Relaxed structures from a DFT study of Al in place of Zr paired with a vacancy of O at the 180° domain wall on (010) in polar orthorhombic (Pca21) ZrO2

They can include metastable forms and reference structures, such as a clean host or a free molecule. Learned potentials proposed many of the starting structures, and made any amorphous part.

The defect with the wall at one place (AlO111Zr55, charge +1), relaxed in r2SCAN+rVV10:
167
Lattice="5.0826 5.2714 0 -5.0826 5.2714 0 0.0007 0.0002 35.3542" pbc="T T T"
O -1.223 1.381 0.218
O -3.765 6.538 0.219
O 1.318 6.537 0.219
O -1.223 6.653 0.218
Zr 0.076 2.817 1.159
Zr -2.466 5.102 1.159
Zr 2.617 5.102 1.159
Zr 0.076 8.089 1.159
O -3.118 3.318 2.138
O 1.964 3.318 2.138
O -0.576 4.603 2.138
O -0.576 9.874 2.138
O -0.56 1.968 2.907
O -3.101 5.953 2.907
O 1.982 5.953 2.907
O -0.56 7.24 2.907
Zr 0.106 0.176 3.863
Zr 0.106 5.448 3.863
Zr -2.435 7.746 3.864
Zr 2.647 7.746 3.864
O -1.166 3.878 4.855
O -3.707 4.046 4.856
O 1.375 4.045 4.855
O -1.167 9.15 4.856
O -1.157 1.238 5.255
O -1.158 6.509 5.255
O -3.699 6.686 5.255
O 1.384 6.686 5.257
Zr 0.102 2.809 6.212
Zr -2.439 5.117 6.215
Zr 2.644 5.116 6.215
Zr 0.102 8.08 6.216
O -3.136 3.344 7.231
O 1.944 3.345 7.229
O -0.595 4.581 7.23
O -0.594 9.853 7.23
O -0.581 1.951 7.949
O -3.12 5.974 7.948
O -0.577 7.225 7.949
O 1.966 5.97 7.953
Zr 0.117 0.18 8.916
Zr 0.119 5.442 8.917
Zr -2.425 7.756 8.917
Zr 2.662 7.752 8.915
O -1.153 3.865 9.93
O -3.695 4.058 9.933
O 1.383 4.055 9.937
O -1.154 9.151 9.931
O -1.133 1.235 10.333
O -1.137 6.507 10.313
O -3.68 6.701 10.31
O 1.406 6.7 10.319
Zr 0.116 2.805 11.289
Zr -2.42 5.123 11.267
Zr 2.656 5.126 11.282
Zr 0.123 8.09 11.258
O -3.143 3.361 12.327
O 1.946 3.354 12.304
O -0.586 4.579 12.29
O -0.597 9.843 12.327
O -3.13 5.981 12.981
O 1.998 5.984 13.021
O -0.564 7.218 12.991
O -0.569 1.959 13.069
Zr -2.364 7.745 13.942
Zr 0.141 0.178 13.989
Zr -2.421 2.511 14
Zr 0.132 5.463 13.964
O -1.132 3.905 14.988
O 1.407 4.069 14.997
O -1.133 9.136 15.039
O -3.679 4.116 15.055
O -3.622 6.729 15.318
O 1.406 6.734 15.349
O -1.129 6.452 15.353
O -1.084 1.268 15.538
Zr 0.214 2.865 16.201
Zr 2.695 5.11 16.413
Zr -2.47 5.159 16.431
Zr 0.093 8.053 16.383
O -3.228 3.359 17.393
O 1.846 3.395 17.397
O -0.771 4.223 17.523
O -0.686 9.788 17.527
O -0.85 6.971 17.894
O -3.597 6.05 17.985
O 1.815 6.068 17.97
Al -4.931 5.192 19
Zr 0.098 5.363 19.033
Zr -2.486 7.682 19.072
Zr 2.546 7.794 19.101
O -1.047 1.089 19.829
O -3.792 4.094 19.953
O 1.382 4.064 20.009
O -1.193 3.754 20.083
O -1.204 8.969 20.08
O -1.123 6.388 20.352
O 1.423 6.691 20.416
O -3.623 6.699 20.509
Zr 2.738 5.104 21.342
Zr 0.175 2.802 21.409
Zr -2.466 5.104 21.419
Zr 0.086 8.043 21.419
O -3.15 3.334 22.336
O -0.549 9.887 22.317
O 1.973 3.384 22.375
O -0.587 4.583 22.37
O -0.668 1.894 22.992
O -3.145 5.968 23.132
O 1.935 5.964 23.057
O -0.63 7.224 23.107
Zr 0.066 0.169 24.107
Zr 0.07 5.431 24.089
Zr -2.479 7.737 24.12
Zr 2.59 7.72 24.077
O 1.3 3.895 25.036
O -1.239 4.001 25.02
O 3.845 4.018 25.022
O 1.298 9.163 25.02
O -1.209 1.273 25.433
O 1.319 1.375 25.471
O -1.21 6.532 25.467
O 1.335 6.644 25.453
Zr 0.028 2.817 26.436
Zr -2.505 5.091 26.425
Zr 2.576 5.102 26.429
Zr 0.036 8.081 26.431
O -1.858 3.31 27.383
O -4.399 4.602 27.378
O 0.687 4.605 27.384
O -1.858 8.581 27.377
O 3.232 5.956 28.144
O 0.681 1.963 28.158
O -1.861 5.95 28.151
O 0.687 7.231 28.151
Zr 0.024 0.172 29.134
Zr 0.019 5.443 29.137
Zr -2.52 7.741 29.133
Zr 2.563 7.741 29.139
O 1.287 3.878 30.093
O -1.255 4.036 30.093
O 3.828 4.037 30.089
O 1.287 9.148 30.092
O -1.249 1.398 30.503
O -3.789 6.514 30.505
O 1.293 6.514 30.503
O -1.249 6.671 30.503
Zr 0.023 2.809 31.481
Zr -2.519 5.106 31.482
Zr 2.564 5.104 31.481
Zr 0.021 8.082 31.481
O -1.858 3.313 32.442
O -4.4 4.602 32.442
O 0.683 4.601 32.443
O -1.858 8.585 32.442
O 0.695 1.968 33.216
O -1.846 5.949 33.216
O 3.236 5.949 33.216
O 0.695 7.239 33.215
Zr 0.046 0.181 34.186
Zr 0.046 5.453 34.186
Zr -2.495 7.736 34.187
Zr 2.587 7.736 34.186
O -1.197 3.902 35.133
O -3.738 4.016 35.132
O 1.345 4.016 35.132
O -1.197 9.174 35.133
